Relaxed structures: Pm-3m SrTiO3(100) on Pm-3m KZnF3(100)

1 cell of SrTiO3(100) on 1 of KZnF3(100), with [001] along [010]; the film is strained by +3.4% and +3.4% in the plane and −1.6% along its normal. The learned potential PET-MAD placed the film on the substrate, for up to three pairs of terminations. DFT then relaxed up to 6 Å on each side of the interface, with the rest of the substrate held and the rest of the film rigid, and the same atoms of each slab alone.

The interface (15 F, 5 K, 15 O, 5 Sr, 5 Ti and 5 Zn atoms), relaxed in r2SCAN+rVV10:
50
Lattice="4.0344 0 0 0 4.0344 0 0 0 50.4" pbc="T T F"
F 2.012 2.016 6.572
K 4.032 4.032 6.741
F 2.014 0 8.609
Zn 2.014 2.017 8.565
F 4.032 2.014 8.609
F 2.016 2.016 10.595
K 4.033 4.03 10.631
F 2.017 0 12.611
F 0 2.017 12.611
Zn 2.017 2.017 12.611
K 0 0 14.628
F 2.017 2.017 14.628
F 2.017 0 16.645
F 0 2.017 16.645
Zn 2.017 2.017 16.645
K 0 0 18.662
F 2.017 2.017 18.662
F 2.018 0 20.668
F 0.001 2.017 20.668
Zn 2.018 2.017 20.677
K 0.003 4.034 22.649
F 2.019 2.017 22.687
F 0.004 2.009 24.662
Zn 2.013 2.023 24.72
F 2.028 4.033 24.663
O 2.065 1.976 26.649
Sr 3.939 0.086 26.721
O 0.03 2.025 28.542
Ti 1.904 2.127 28.524
O 2.01 4.006 28.543
Sr 3.979 0.056 30.491
O 2.045 1.992 30.457
O 2.012 0.007 32.363
Ti 2.012 2.024 32.363
O 4.029 2.024 32.363
Sr 4.029 0.007 34.282
O 2.012 2.024 34.282
O 2.012 0.007 36.202
Ti 2.012 2.024 36.202
O 4.029 2.024 36.202
Sr 4.029 0.007 38.121
O 2.012 2.024 38.121
O 2.03 0.055 40.026
Ti 1.896 1.922 40.014
O 0.05 2.036 40.031
O 2.071 2.029 41.95
Sr 3.928 0.026 42.076
O 0.079 1.995 43.825
Ti 1.889 2.138 43.759
O 2.035 3.964 43.846

The strained slab of Pm-3m SrTiO3(100) alone (15 O, 5 Sr and 5 Ti atoms), relaxed in r2SCAN+rVV10:
25
Lattice="4.0344 0 0 0 4.0344 0 0 0 30.24" pbc="T T F"
O 2.074 2.082 6.508
Sr 3.94 3.928 6.758
O 1.998 0.021 8.418
Ti 1.927 1.92 8.366
O 0.019 1.994 8.418
O 2.045 2.048 10.337
Sr 3.998 3.997 10.408
O 2.018 0.002 12.241
O 0.001 2.02 12.241
Ti 2.018 2.02 12.241
Sr 0.001 0.002 14.16
O 2.018 2.02 14.16
O 2.018 0.002 16.079
O 0.001 2.02 16.079
Ti 2.018 2.02 16.079
Sr 0.001 0.002 17.998
O 2.018 2.02 17.998
O 2.037 0.05 19.904
Ti 1.903 1.917 19.892
O 0.057 2.031 19.908
O 2.078 2.024 21.827
Sr 3.935 0.021 21.954
Ti 1.896 2.133 23.637
O 0.086 1.99 23.703
O 2.042 3.959 23.724

The interface (15 F, 5 K, 15 O, 5 Sr, 5 Ti and 5 Zn atoms), relaxed in r2SCAN+rVV10:
50
Lattice="4.0344 0 0 0 4.0344 0 0 0 50.4" pbc="T T F"
F 4.028 2.02 6.509
F 2.008 4.033 6.506
Zn 2.01 2.018 6.574
K 4.029 4.034 8.493
F 2.013 2.017 8.561
F 2.013 0.002 10.572
Zn 2.013 2.019 10.575
F 4.03 2.017 10.571
K 0 0 12.586
F 2.017 2.017 12.586
F 2.017 0 14.603
F 0 2.017 14.603
Zn 2.017 2.017 14.603
K 0 0 16.62
F 2.017 2.017 16.62
F 2.017 0 18.637
F 0 2.017 18.637
Zn 2.017 2.017 18.637
K 0.002 0 20.648
F 2.021 2.017 20.65
F 2.018 0.001 22.659
F 0.006 2.023 22.658
Zn 2.021 2.019 22.662
K 4.014 0.03 24.659
F 2.054 1.99 24.689
O 0.068 2.018 26.703
Ti 1.891 2.154 26.728
O 2.028 3.978 26.703
Sr 3.944 0.103 28.524
O 2.078 1.968 28.578
O 0.05 2.017 30.494
Ti 1.911 2.135 30.498
O 2.03 3.997 30.494
Sr 0.005 0.008 32.405
O 2.022 2.026 32.405
O 2.022 0.008 34.324
O 0.005 2.026 34.324
Ti 2.022 2.026 34.324
Sr 0.005 0.008 36.244
O 2.022 2.026 36.244
O 2.022 0.008 38.163
O 0.005 2.026 38.163
Ti 2.022 2.026 38.163
Sr 0.05 0.05 39.996
O 1.989 1.994 40.061
O 4.019 2.048 41.985
Ti 2.125 2.128 42.039
O 2.047 4.022 41.987
Sr 0.122 0.111 43.644
O 1.954 1.97 43.89

The strained slab of Pm-3m SrTiO3(100) alone (15 O, 5 Sr and 5 Ti atoms), relaxed in r2SCAN+rVV10:
25
Lattice="4.0344 0 0 0 4.0344 0 0 0 30.24" pbc="T T F"
O 0.102 1.991 6.529
O 2.061 3.95 6.528
Ti 1.914 2.137 6.596
Sr 3.968 0.081 8.28
O 2.086 1.967 8.404
O 0.063 2.011 10.325
Ti 1.917 2.134 10.336
O 2.042 3.991 10.325
Sr 0.013 0.005 12.235
O 2.031 2.022 12.235
O 2.031 0.005 14.154
O 0.013 2.022 14.154
Ti 2.031 2.022 14.154
Sr 0.013 0.005 16.073
O 2.031 2.022 16.073
O 2.031 0.005 17.992
O 0.013 2.022 17.992
Ti 2.031 2.022 17.992
Sr 0.059 0.047 19.826
O 1.998 1.992 19.891
O 4.028 2.045 21.815
O 2.056 4.019 21.816
Ti 2.134 2.125 21.868
Sr 0.131 0.108 23.473
O 1.962 1.967 23.72

The interface (15 F, 5 K, 15 O, 5 Sr, 5 Ti and 5 Zn atoms), relaxed in r2SCAN+rVV10:
50
Lattice="4.0344 0 0 0 4.0344 0 0 0 51.2" pbc="T T F"
F 2.012 2.016 6.866
K 4.032 4.032 7.035
F 2.014 0 8.903
Zn 2.014 2.017 8.859
F 4.032 2.014 8.902
F 2.016 2.016 10.889
K 4.033 4.03 10.925
F 2.017 0 12.905
F 0 2.017 12.905
Zn 2.017 2.017 12.905
K 0 0 14.922
F 2.017 2.017 14.922
F 2.017 0 16.939
F 0 2.017 16.939
Zn 2.017 2.017 16.939
K 0 0 18.956
F 2.017 2.017 18.956
F 2.019 0.001 20.975
F 0.002 2.018 20.957
Zn 2.019 2.018 20.969
K 0.007 0.002 22.962
F 2.019 2.018 22.983
F 4.031 2.019 24.764
Zn 2.058 2.022 25
F 1.928 4.034 25.148
O 1.822 2.01 27.051
Ti 1.587 0.051 27.184
O 3.875 0.017 27.269
Sr 3.661 2.073 28.945
O 1.846 4.012 29.021
O 3.837 0.001 30.944
Ti 1.654 0.113 30.944
O 1.781 1.984 30.931
O 1.772 0.011 32.849
Sr 3.789 2.028 32.849
Ti 1.772 0.011 34.768
O 3.789 0.011 34.768
O 1.772 2.028 34.768
O 1.772 0.011 36.687
Sr 3.789 2.028 36.687
Ti 1.772 0.011 38.606
O 3.789 0.011 38.606
O 1.772 2.028 38.606
Sr 3.834 2.07 40.44
O 1.739 4.014 40.505
O 3.769 0.033 42.429
O 1.797 2.007 42.431
Ti 1.874 0.114 42.482
Sr 3.906 2.131 44.087
O 1.703 3.99 44.334
